Relaxed surfaces of Ba2Si (Pnma)

Miller indices refer to the conventional cell with roughly a = 8.5 Å, b = 5.4 Å, c = 10.2 Å. A slab's termination, or an adsorbate's site, needn't be the most stable one. Unless it was free, the lattice is the bulk crystal's, which may come from another functional.

A (001) slab (16 Ba and 8 Si atoms), relaxed in r2SCAN:
24
Lattice="5.4108 0 0 0 8.4639 0 0 0 34.4532" pbc="T T F"
Ba 4.058 0.4 7.932
Ba 1.353 5.317 8.621
Si 1.353 2.045 8.89
Si 4.058 6.392 10.464
Ba 4.058 3.05 10.575
Ba 1.353 8.461 11.392
Ba 1.353 4.27 12.979
Si 4.058 2.097 13.752
Ba 4.058 7.177 13.793
Ba 1.353 1.198 15.571
Si 1.353 6.306 15.663
Ba 4.058 4.07 16.455
Ba 4.058 8.302 17.998
Si 1.353 2.074 18.79
Ba 1.353 5.43 18.883
Ba 4.058 2.945 20.661
Si 4.058 6.329 20.701
Ba 1.353 0.038 21.474
Ba 1.353 4.229 23.061
Ba 4.058 7.282 23.879
Si 4.058 2.16 23.989
Si 1.353 6.277 25.563
Ba 1.353 1.085 25.832
Ba 4.058 4.632 26.522

A (011) slab (24 Ba and 12 Si atoms), relaxed in r2SCAN:
36
Lattice="8.4639 0 0 0 11.4767 0 0 0 29.366" pbc="T T F"
Ba 4.959 4.689 8.296
Ba 7.737 10.427 8.296
Ba 2.767 1.492 8.986
Ba 1.465 7.23 8.986
Si 6.08 1.594 9.468
Si 6.616 7.332 9.468
Si 2.459 4.42 10.542
Si 1.773 10.159 10.542
Ba 7.637 4.339 10.603
Ba 5.059 10.078 10.603
Ba 8.375 0.886 12.112
Ba 4.321 6.624 12.112
Ba 4.427 2.365 12.565
Ba 8.269 8.103 12.565
Ba 1.357 4.618 13.826
Ba 2.875 10.356 13.826
Si 6.505 4.683 13.946
Si 6.19 10.422 13.946
Si 1.959 1.691 15.42
Si 2.273 7.43 15.42
Ba 7.107 1.757 15.54
Ba 5.589 7.495 15.54
Ba 4.037 4.01 16.801
Ba 0.195 9.748 16.801
Ba 0.089 5.489 17.255
Ba 4.143 11.227 17.255
Ba 0.827 2.035 18.763
Si 6.005 1.954 18.824
Si 6.691 7.693 18.824
Ba 3.405 7.774 18.763
Si 2.384 4.781 19.898
Si 1.848 10.519 19.898
Ba 5.697 4.883 20.38
Ba 6.999 10.621 20.38
Ba 3.505 1.686 21.07
Ba 0.727 7.424 21.07

A (100) slab (16 Ba and 8 Si atoms), relaxed in r2SCAN:
24
Lattice="5.4108 0 0 0 10.1211 0 0 0 32.4091" pbc="T T F"
Ba 1.353 8.152 8.296
Ba 1.353 3.989 8.654
Si 4.058 6.227 9.552
Si 1.353 1.06 10.033
Ba 4.058 9.526 10.726
Ba 4.058 3.427 11.62
Ba 1.353 6.884 12.155
Ba 1.353 0.928 13.325
Si 1.353 4.158 14.029
Si 4.058 9.085 14.136
Ba 4.058 5.886 15.005
Ba 4.058 1.744 16.063
Ba 1.353 8.377 16.346
Ba 1.353 4.235 17.404
Si 1.353 1.036 18.273
Si 4.058 5.963 18.38
Ba 4.058 9.193 19.084
Ba 4.058 3.238 20.254
Ba 1.353 6.694 20.789
Ba 1.353 0.595 21.683
Si 4.058 9.061 22.376
Si 1.353 3.894 22.857
Ba 4.058 6.132 23.755
Ba 4.058 1.969 24.113

A (210) slab (32 Ba and 16 Si atoms), relaxed in r2SCAN with the first 24 atoms held:
48
Lattice="10.1211 0 0 0 13.7385 0 0 0 27.4564" pbc="T T F"
Si 1.009 0.234 11.233
Si 4.052 7.103 11.233
Ba 3.325 3.575 11.354
Ba 1.736 10.444 11.354
Ba 0.845 6.567 11.919
Ba 4.215 13.436 11.919
Ba 9.276 2.909 12.204
Ba 5.906 9.778 12.204
Ba 6.796 5.902 12.769
Ba 8.385 12.771 12.769
Si 6.069 2.373 12.889
Si 9.112 9.243 12.889
Si 1.009 4.496 14.567
Si 4.052 11.365 14.567
Ba 1.736 0.967 14.687
Ba 3.325 7.837 14.687
Ba 4.215 3.96 15.252
Ba 0.845 10.829 15.252
Ba 5.906 0.302 15.538
Ba 9.276 7.171 15.538
Ba 8.385 3.295 16.103
Ba 6.796 10.164 16.103
Si 6.069 6.635 16.223
Si 9.112 13.505 16.223
Ba 1.584 6.301 8.097
Ba 3.477 13.17 8.097
Si 3.921 2.774 8.292
Si 1.139 9.643 8.292
Ba 0.776 2.354 8.543
Ba 4.285 9.223 8.543
Ba 5.913 5.317 8.678
Ba 9.269 12.187 8.678
Ba 6.726 1.656 9.531
Ba 8.456 8.525 9.531
Si 9.086 4.995 9.622
Si 6.095 11.864 9.622
Si 4.026 1.874 17.835
Si 1.035 8.743 17.835
Ba 1.665 5.214 17.925
Ba 3.395 12.083 17.925
Ba 0.852 1.552 18.779
Ba 4.208 8.421 18.779
Ba 5.836 4.515 18.913
Ba 9.345 11.385 18.913
Si 8.982 4.095 19.164
Si 6.2 10.965 19.164
Ba 6.644 0.569 19.36
Ba 8.537 7.438 19.36
